Relaxed crystal structures

MoFeSi (Pnma), relaxed in r2SCAN+rVV10:
{"group": "Pnma", "cell": {"a": 6.216, "b": 3.358, "c": 7.448}, "sites": [["Mo", "4c", 0.0375, 0.25, 0.667], ["Fe", "4c", 0.1354, 0.25, 0.0598], ["Si", "4c", 0.7597, 0.25, 0.1353]]}

MoFeSi (Cmcm), relaxed in r2SCAN+rVV10:
{"group": "Cmcm", "cell": {"a": 4.632, "b": 8.15, "c": 7.81}, "sites": [["Mo", "8f", 0, 0.3307, 0.0645], ["Fe", "8g", 0.2479, 0.5766, 0.25], ["Si", "4a", 0, 0, 0], ["Si", "4c", 0, 0.8186, 0.25]]}

TiMoCo2Si2 (Pmn21), relaxed in r2SCAN+rVV10:
{"group": "Pmn2_1", "cell": {"a": 3.559, "b": 6.079, "c": 6.891}, "sites": [["Mo", "2a", 0, 0.7746, 0.675], ["Ti", "2a", 0, 0.2708, 0.8175], ["Co", "2a", 0, 0.8872, 0.0635], ["Co", "2a", 0, 0.3948, 0.4372], ["Si", "2a", 0, 0.5192, 0.1196], ["Si", "2a", 0, 0.0264, 0.3796]]}

HfMoCo2Si2 (Pmn21), relaxed in r2SCAN+rVV10:
{"group": "Pmn2_1", "cell": {"a": 3.613, "b": 6.206, "c": 7.016}, "sites": [["Mo", "2a", 0, 0.7761, 0.675], ["Hf", "2a", 0, 0.2653, 0.8153], ["Co", "2a", 0, 0.8844, 0.062], ["Co", "2a", 0, 0.3983, 0.4357], ["Si", "2a", 0, 0.5149, 0.1176], ["Si", "2a", 0, 0.0392, 0.3825]]}

TaMoFeCoSi2 (Pmn21), relaxed in r2SCAN+rVV10:
{"group": "Pmn2_1", "cell": {"a": 3.6, "b": 6.124, "c": 6.918}, "sites": [["Mo", "2a", 0, 0.7717, 0.675], ["Ta", "2a", 0, 0.2695, 0.817], ["Co", "2a", 0, 0.8908, 0.0623], ["Fe", "2a", 0, 0.3944, 0.4342], ["Si", "2a", 0, 0.5215, 0.1176], ["Si", "2a", 0, 0.0303, 0.3796]]}

Mo2Co2BeSi (Cmcm), relaxed in r2SCAN:
{"group": "Cmcm", "cell": {"a": 4.63, "b": 7.996, "c": 7.523}, "sites": [["Mo", "8f", 0, 0.3314, 0.0629], ["Co", "8g", 0.2501, 0.5803, 0.25], ["Be", "4a", 0, 0, 0], ["Si", "4c", 0, 0.8283, 0.25]]}

ScMoCo2SiAs (Pmn21), relaxed in r2SCAN+rVV10:
{"group": "Pmn2_1", "cell": {"a": 3.646, "b": 6.273, "c": 7.042}, "sites": [["Mo", "2a", 0, 0.7844, 0.675], ["Sc", "2a", 0, 0.2632, 0.8116], ["Co", "2a", 0, 0.8877, 0.0598], ["Co", "2a", 0, 0.3917, 0.4338], ["As", "2a", 0, 0.5124, 0.1171], ["Si", "2a", 0, 0.0334, 0.3813]]}

WMoCo2B2 (Pmn21), relaxed in r2SCAN:
{"group": "Pmn2_1", "cell": {"a": 3.227, "b": 5.702, "c": 6.569}, "sites": [["Mo", "2a", 0, 0.7769, 0.674], ["W", "2a", 0, 0.2771, 0.8252], ["Co", "2a", 0, 0.8927, 0.0579], ["Co", "2a", 0, 0.3929, 0.442], ["B", "2a", 0, 0.5226, 0.1242], ["B", "2a", 0, 0.0212, 0.3746]]}

ZrMoCo2Si2 (Pmn21), relaxed in r2SCAN+rVV10:
{"group": "Pmn2_1", "cell": {"a": 3.631, "b": 6.24, "c": 7.046}, "sites": [["Mo", "2a", 0, 0.7757, 0.675], ["Zr", "2a", 0, 0.2644, 0.814], ["Co", "2a", 0, 0.8839, 0.0601], ["Co", "2a", 0, 0.3983, 0.4343], ["Si", "2a", 0, 0.5143, 0.1164], ["Si", "2a", 0, 0.041, 0.3827]]}

HfMoCo2Si2 (P21/m), relaxed in r2SCAN+rVV10:
{"group": "P2_1/m", "cell": {"a": 6.134, "b": 3.703, "c": 6.951, "beta": 91.1}, "sites": [["Mo", "2e", 0.0191, 0.25, 0.6778], ["Hf", "2e", 0.5209, 0.25, 0.8097], ["Co", "2e", 0.147, 0.25, 0.0581], ["Co", "2e", 0.6418, 0.25, 0.4365], ["Si", "2e", 0.7899, 0.25, 0.123], ["Si", "2e", 0.2609, 0.25, 0.3917]]}

HfMoCo2Si2 (Cmc21), relaxed in r2SCAN+rVV10:
{"group": "Cmc2_1", "cell": {"a": 4.814, "b": 8.186, "c": 7.77}, "sites": [["Mo", "4a", 0, 0.3288, 0.063], ["Hf", "4a", 0, 0.3374, 0.4347], ["Co", "8b", 0.2515, 0.5766, 0.2515], ["Si", "4a", 0, -0.0003, 0.0023], ["Si", "4a", 0, 0.8146, 0.2523]]}

HfMoCo2Si2 (Pmc21), relaxed in r2SCAN+rVV10:
{"group": "Pmc2_1", "cell": {"a": 3.658, "b": 6.976, "c": 6.177}, "sites": [["Mo", "2a", 0, 0.4355, 0.022], ["Hf", "2b", 0.5, 0.0706, 0.9828], ["Co", "2a", 0, 0.8135, 0.1486], ["Co", "2b", 0.5, 0.6862, 0.8644], ["Si", "2a", 0, 0.8519, 0.78], ["Si", "2b", 0.5, 0.6224, 0.2269]]}
